Relaxed surfaces of Li2NbRuO6 (R-3)

Miller indices refer to the conventional cell with roughly a = 5.2 Å, c = 28.3 Å. A slab's termination, or an adsorbate's site, needn't be the most stable one. Unless it was free, the lattice is the bulk crystal's, which may come from another functional.

A (0001) slab (8 Li, 4 Nb, 24 O and 4 Ru atoms), relaxed in r2SCAN with the first 20 atoms held:
40
Lattice="5.1671 0 0 -2.5835 4.4748 0 0 0 32.682" pbc="T T F"
Li 2.584 1.492 12.03
O 0.67 1.448 12.929
O -1.664 3.17 12.929
O 0.994 4.331 12.929
Ru 0 2.983 13.905
Ru 0 0 14.066
O -0.67 1.535 15.042
O 1.589 3.127 15.042
O -0.919 4.288 15.042
Li 2.584 1.492 15.942
Li 0 2.983 16.74
O 3.455 0.186 17.562
O 1.018 1.39 17.562
O 3.278 2.899 17.562
Nb 0 0 18.308
Nb 2.584 1.492 19.013
O 1.566 0.102 19.759
O 4.296 1.305 19.759
O 1.889 3.068 19.759
Li 0 2.983 20.581
Li 0 0 7.758
O 0.878 1.633 8.213
O -1.609 2.898 8.213
O 0.73 4.419 8.213
Nb 2.584 1.492 8.976
Nb 0 2.983 9.603
O 1.889 0.069 10.396
O 4.163 1.602 10.396
O 1.698 2.805 10.396
Li 0 0 11.242
Li 0 0 21.363
O 0.932 1.67 22.292
O -1.603 2.833 22.292
O 0.671 4.447 22.292
Ru 2.584 1.492 23.313
Ru 0 2.983 23.403
O 1.893 0.019 24.388
O 4.204 1.63 24.388
O 1.653 2.826 24.388
Li 0 0 24.788

A (01-18) slab (16 Li, 8 Nb, 48 O and 8 Ru atoms), relaxed in r2SCAN:
80
Lattice="5.1671 0 0 0 15.1599 0 0 0 25.5837" pbc="T T F"
O 1.088 5.596 7.366
O 1.103 13.232 7.584
O 2.469 0.582 7.95
O 3.456 4.599 8.01
O 3.628 12.603 7.956
O 1.878 8.296 8.093
Nb 2.44 6.617 8.408
Ru 2.615 14.089 8.437
Li 2.538 2.847 8.579
Nb 5.092 5.008 8.716
Li 2.338 10.096 8.68
O 4.277 6.892 8.917
Li 0.132 8.545 9.023
Ru 0.052 12.784 9.029
Li 5.072 1.106 9.151
O 0.677 3.287 9.169
O 0.632 10.881 9.196
O 4.427 14.5 9.333
O 1.56 6.052 9.914
O 1.682 13.533 9.957
O 3.617 2.127 10.133
O 3.545 9.641 10.179
O 4.481 4.84 10.761
O 4.462 12.259 10.827
O 0.914 1.217 10.88
O 0.895 8.732 10.918
Ru 5.132 10.495 10.984
Nb 0.04 3.156 11.184
Li 0.052 6.864 11.348
Li 5.134 14.449 11.279
Li 2.614 5.327 11.521
Nb 2.622 1.512 11.615
Li 2.621 12.747 11.609
Ru 2.557 9.219 11.802
O 1.736 3.459 11.913
O 1.633 10.943 11.875
O 3.268 7.416 11.988
O 3.278 14.958 12
O 4.181 2.509 12.631
O 4.141 10.038 12.602
O 1.026 6.197 12.991
O 0.988 13.726 12.959
O 1.891 1.278 13.59
O 1.898 8.82 13.604
O 3.533 5.292 13.717
O 3.433 12.776 13.679
Ru 2.609 7.016 13.791
Li 2.546 3.488 13.984
Nb 2.547 14.724 13.976
Li 2.555 10.909 14.071
Li 5.115 9.372 14.245
Li 0.035 1.787 14.312
Nb 5.13 13.079 14.407
Ru 0.034 5.739 14.608
O 4.271 7.502 14.675
O 4.254 15.019 14.711
O 0.704 3.975 14.764
O 0.689 11.396 14.831
O 1.621 6.593 15.414
O 1.55 14.109 15.457
O 3.486 2.7 15.634
O 3.61 10.184 15.678
O 0.741 1.731 16.26
O 4.535 5.352 16.396
O 4.492 12.949 16.422
Li 0.092 15.128 16.442
Ru 5.115 3.449 16.562
Li 5.039 7.69 16.569
O 0.892 9.344 16.676
Li 2.832 6.14 16.911
Nb 0.076 11.229 16.876
Li 2.631 13.392 17.013
Ru 2.552 2.143 17.153
Nb 2.73 9.619 17.184
O 3.291 7.939 17.496
O 2.704 0.49 17.642
O 1.539 3.629 17.636
O 1.713 11.639 17.581
O 4.065 3 18.007
O 4.081 10.64 18.226

A (01-15) slab (12 Li, 6 Nb, 36 O and 6 Ru atoms), relaxed in r2SCAN:
60
Lattice="5.1671 0 0 2.5835 11.9605 0 0 0 24.8304" pbc="T T F"
O 4.633 7.46 6.397
O 1.821 2.663 7.83
Ru 5.518 7.276 7.811
O 3.626 11.868 7.752
Li 2.322 4.441 8.091
O 5.879 5.475 8.297
O 6.859 8.266 8.282
Nb 2.407 1.116 8.553
O 5.984 11.089 8.607
Li 5.235 3.113 8.725
O 4.238 1.52 9.003
Nb 7.645 11.59 9.199
O 4.502 7.193 9.417
O 3.564 4.454 9.525
Li 5.15 9.56 9.604
O 3.263 10.05 10.039
O 1.51 0.92 10.139
Ru 5.153 5.48 10.147
Li 2.629 7.927 10.143
O 0.912 3.777 10.457
O 1.683 6.156 10.887
Ru 2.577 4.457 11.206
O 6.172 9.102 11.245
O 7.022 11.872 11.234
Li 5.179 1.988 11.294
O 3.271 2.728 11.8
O 4.163 5.442 11.798
Li 2.589 0.523 11.89
Nb 2.588 10.321 12.01
O 3.475 8.359 12.16
O 4.284 10.782 12.672
Nb 5.17 8.82 12.823
Li 2.587 6.658 12.941
O 1.011 1.738 13.037
O 1.903 4.452 13.036
Li 5.163 5.191 13.542
Ru 2.596 2.723 13.629
O 5.904 7.269 13.598
O 6.754 10.04 13.588
O 3.49 1.025 13.946
O 4.26 3.403 14.38
Ru 5.187 1.701 14.687
O 3.664 6.26 14.693
Li 5.125 11.215 14.687
O 4.495 9.091 14.792
Li 2.608 9.581 15.227
O 1.608 2.726 15.31
O 3.253 11.946 15.416
Nb 5.28 7.55 15.633
O 6.103 5.66 15.83
Li 5.106 4.068 16.113
O 1.773 8.053 16.225
Nb 2.767 6.065 16.28
O 4.461 1.705 16.538
O 6.06 10.877 16.553
Li 2.853 2.741 16.741
O 3.353 4.519 17.005
Ru 7.404 11.863 17.022
O 4.132 7.273 17.08
O 3.121 11.678 18.437

A (1 0 -1 10) slab (20 Li, 10 Nb, 60 O and 10 Ru atoms), relaxed in r2SCAN:
100
Lattice="5.1671 0 0 0 17.6045 0 0 0 26.2382" pbc="T T F"
O 2.02 10.119 7.232
O 3.023 6.914 7.292
O 0.633 15.959 7.371
O 4.786 1.432 7.453
Li 2.846 5.112 7.761
Li 0.166 14.024 7.85
Nb 2.206 8.317 8.037
Ru 4.881 17.263 8.06
O 4.143 12.029 8.181
O 1.679 3.247 8.349
O 0.611 7.778 8.637
O 3.272 16.831 8.581
Nb 2.545 11.24 8.68
O 1.469 12.835 8.697
O 4.209 4.136 8.897
Ru 0.079 2.457 9.035
Li 2.682 15.037 9.189
Li 0.097 6.017 9.324
O 0.672 0.618 9.409
O 3.157 9.318 9.377
O 4.476 14.298 9.642
O 1.976 5.479 9.854
Ru 2.636 3.615 9.997
Li 4.942 8.863 10.016
O 0.901 10.642 9.967
Nb 5.102 12.221 10.047
Li 2.498 0.23 10.142
O 3.609 1.966 10.081
O 3.384 11.672 10.599
O 0.961 2.975 10.727
O 1.683 15.695 10.705
O 4.258 6.839 10.813
Nb 5.149 15.094 11.229
Li 5.139 0.911 11.449
Li 2.549 9.66 11.381
O 4.143 16.681 11.366
O 1.623 7.818 11.461
O 0.642 13.136 11.55
Ru 2.608 6.16 11.554
O 3.317 4.348 11.667
O 1.894 0.388 12.143
O 4.496 9.165 12.154
Li 2.516 12.584 12.215
Li 0.052 3.856 12.36
Ru 0.017 7.347 12.455
O 3.574 14.416 12.478
O 1.013 5.682 12.579
Nb 2.573 16.005 12.621
O 1.627 10.681 13.02
O 4.292 1.908 13.087
O 0.865 15.426 13.148
O 3.531 6.652 13.216
Nb 2.584 1.329 13.613
O 4.145 11.651 13.657
O 1.584 2.918 13.757
Ru 5.142 9.986 13.781
Li 5.107 13.477 13.875
Li 2.642 4.75 14.02
O 0.662 8.168 14.082
O 3.264 16.946 14.092
O 1.842 12.985 14.567
O 4.515 4.197 14.686
Ru 2.55 11.173 14.681
O 3.536 9.516 14.775
Li 0.019 16.423 14.786
O 1.014 0.652 14.869
Li 2.609 7.673 14.854
Nb 0.009 2.24 15.006
O 0.9 10.494 15.423
O 3.474 1.639 15.53
O 4.197 14.359 15.508
O 1.774 5.661 15.637
Li 2.66 17.104 16.092
Nb 0.055 5.112 16.188
Li 0.216 8.47 16.219
Ru 2.522 13.719 16.238
O 1.549 15.368 16.153
O 4.256 6.692 16.269
O 3.182 11.855 16.381
O 0.682 3.035 16.593
O 4.486 16.716 16.825
O 2.001 8.015 16.859
Li 5.06 11.316 16.91
Li 2.476 2.297 17.046
Ru 5.079 14.877 17.199
O 0.949 13.198 17.337
O 3.689 4.498 17.539
Nb 2.613 6.093 17.556
O 4.547 9.556 17.598
O 1.885 0.502 17.654
O 3.479 14.087 17.885
O 1.014 5.303 18.055
Ru 0.277 0.07 18.174
Nb 2.952 9.016 18.199
Li 4.993 3.31 18.386
Li 2.311 12.221 18.472
O 0.372 15.901 18.782
O 4.525 1.374 18.864
O 2.135 10.42 18.943
O 3.138 7.215 19.003
